Relaxed surfaces of CoGaCu (P2/m)

Miller indices refer to the conventional cell with roughly a = 4.1 Å, b = 2.8 Å, c = 12.2 Å, beta = 96.1°. A slab's termination, or an adsorbate's site, needn't be the most stable one. Unless it was free, the lattice is the bulk crystal's, which may come from another functional.

A (001) slab (8 Co, 8 Cu and 8 Ga atoms), relaxed in RPBE with the first 8 atoms held:
24
Lattice="4.1657 0 0 0 5.6849 0 0 0 24.6395" pbc="T T F"
Ga 2.509 1.421 11.299
Ga 2.509 4.264 11.299
Co 0.438 0 11.375
Co 0.438 2.842 11.375
Co 2.525 0 13.414
Ga 0.44 1.421 13.397
Co 2.525 2.842 13.414
Ga 0.44 4.264 13.397
Cu 1.58 1.421 7.111
Cu 1.58 4.264 7.111
Cu 3.673 0 7.175
Cu 3.673 2.842 7.175
Cu 2.006 0 9.177
Cu 4.117 1.421 9.236
Cu 2.006 2.842 9.177
Cu 4.117 4.264 9.236
Co 0.437 0 15.433
Co 0.437 2.842 15.433
Ga 2.52 1.421 15.478
Ga 2.52 4.264 15.478
Co 2.517 0 17.438
Co 2.517 2.842 17.438
Ga 0.434 1.421 17.734
Ga 0.434 4.264 17.734

A (001) slab with H added as an adsorbate (16 Co, 16 Cu, 16 Ga and 1 H atoms), relaxed in RPBE with the first 32 atoms held:
49
Lattice="4.1657 5.6849 0 -4.1657 5.6849 0 0 0 24.6395" pbc="T T F"
Cu -0.492 2.842 5.925
Cu -2.586 4.264 5.861
Cu 1.58 4.264 5.861
Cu -0.492 5.685 5.925
Cu 3.673 5.685 5.925
Cu -2.586 7.106 5.861
Cu 1.58 7.106 5.861
Cu -0.492 8.527 5.925
Cu 2.006 2.842 7.927
Cu -2.16 5.685 7.927
Cu 2.006 5.685 7.927
Cu 2.006 8.527 7.927
Cu -0.049 1.421 7.986
Cu -0.049 4.264 7.986
Cu -0.049 7.106 7.986
Cu -0.049 9.949 7.986
Ga -1.657 4.264 10.049
Ga 2.509 4.264 10.049
Ga -1.657 7.106 10.049
Ga 2.509 7.106 10.049
Co 0.438 2.842 10.125
Co -3.728 5.685 10.125
Co 0.438 5.685 10.125
Co 0.438 8.527 10.125
Ga 0.44 1.421 12.147
Ga 0.44 4.264 12.147
Ga 0.44 7.106 12.147
Ga 0.44 9.949 12.147
Co -1.641 2.842 12.164
Co -1.641 5.685 12.164
Co 2.525 5.685 12.164
Co -1.641 8.527 12.164
Co 0.439 2.843 14.186
Ga -1.647 4.264 14.218
Ga 2.522 4.264 14.222
Co -3.73 5.686 14.187
Co 0.439 5.684 14.186
Ga -1.645 7.088 14.232
Ga 2.52 7.124 14.232
Co 0.436 8.526 14.187
Co -1.655 2.909 16.234
Co -1.655 5.618 16.234
Co 2.515 5.726 16.182
Co -1.651 8.486 16.182
Ga 0.513 4.264 16.416
Ga 0.356 9.949 16.422
Ga 0.432 1.422 16.508
Ga 0.432 7.106 16.508
H -1.589 4.264 17.241

A (001) slab with H added as an adsorbate (16 Co, 16 Cu, 16 Ga and 1 H atoms), relaxed in RPBE with the first 32 atoms held:
49
Lattice="4.1657 5.6849 0 -4.1657 5.6849 0 0 0 24.6395" pbc="T T F"
Cu -0.492 2.842 5.925
Cu -2.586 4.264 5.861
Cu 1.58 4.264 5.861
Cu -0.492 5.685 5.925
Cu 3.673 5.685 5.925
Cu -2.586 7.106 5.861
Cu 1.58 7.106 5.861
Cu -0.492 8.527 5.925
Cu 2.006 2.842 7.927
Cu -2.16 5.685 7.927
Cu 2.006 5.685 7.927
Cu 2.006 8.527 7.927
Cu -0.049 1.421 7.986
Cu -0.049 4.264 7.986
Cu -0.049 7.106 7.986
Cu -0.049 9.949 7.986
Ga -1.657 4.264 10.049
Ga 2.509 4.264 10.049
Ga -1.657 7.106 10.049
Ga 2.509 7.106 10.049
Co 0.438 2.842 10.125
Co -3.728 5.685 10.125
Co 0.438 5.685 10.125
Co 0.438 8.527 10.125
Ga 0.44 1.421 12.147
Ga 0.44 4.264 12.147
Ga 0.44 7.106 12.147
Ga 0.44 9.949 12.147
Co -1.641 2.842 12.164
Co -1.641 5.685 12.164
Co 2.525 5.685 12.164
Co -1.641 8.527 12.164
Co 0.414 2.842 14.179
Ga -1.645 4.277 14.234
Ga 2.521 4.255 14.22
Co -3.728 5.684 14.189
Co 0.438 5.685 14.189
Ga -1.644 7.114 14.22
Ga 2.521 7.093 14.234
Co 0.464 8.527 14.181
Co -1.648 2.842 16.241
Co -1.648 5.72 16.188
Co 2.517 5.65 16.188
Co -1.648 8.527 16.177
Ga 0.431 1.434 16.473
Ga 0.431 4.251 16.473
Ga 0.44 7.118 16.474
Ga 0.44 9.937 16.474
H -1.624 2.842 17.739

A (001) slab with H added as an adsorbate (16 Co, 16 Cu, 16 Ga and 1 H atoms), relaxed in RPBE with the first 32 atoms held:
49
Lattice="4.1657 5.6849 0 -4.1657 5.6849 0 0 0 24.6395" pbc="T T F"
Ga 0.434 1.421 5.655
Ga 0.434 4.264 5.655
Ga 0.434 7.106 5.655
Ga 0.434 9.949 5.655
Co -1.649 2.842 5.952
Co -1.649 5.685 5.952
Co 2.517 5.685 5.952
Co -1.649 8.527 5.952
Ga -1.646 4.264 7.912
Ga 2.52 4.264 7.912
Ga -1.646 7.106 7.912
Ga 2.52 7.106 7.912
Co 0.437 2.842 7.956
Co -3.729 5.685 7.956
Co 0.437 5.685 7.956
Co 0.437 8.527 7.956
Ga 0.44 1.421 9.992
Co -1.641 2.842 9.975
Ga 0.44 4.264 9.992
Co -1.641 5.685 9.975
Co 2.525 5.685 9.975
Ga 0.44 7.106 9.992
Co -1.641 8.527 9.975
Ga 0.44 9.949 9.992
Co 0.438 2.842 12.014
Co -3.728 5.685 12.014
Co 0.438 5.685 12.014
Co 0.438 8.527 12.014
Ga -1.657 4.264 12.09
Ga 2.509 4.264 12.09
Ga -1.657 7.106 12.09
Ga 2.509 7.106 12.09
Cu -0.051 4.264 14.105
Cu -0.05 1.45 14.171
Cu 2.008 2.859 14.219
Cu -2.159 5.676 14.209
Cu 2.008 5.668 14.219
Cu -0.05 7.078 14.171
Cu 2.007 8.536 14.209
Cu -0.049 9.949 14.152
Cu 3.672 5.695 16.207
Cu -0.494 8.517 16.207
Cu -0.478 2.874 16.255
Cu -2.61 4.264 16.28
Cu 1.597 4.264 16.337
Cu -0.478 5.654 16.255
Cu -2.573 7.078 16.257
Cu 1.593 7.134 16.257
H 0.081 4.264 17.202
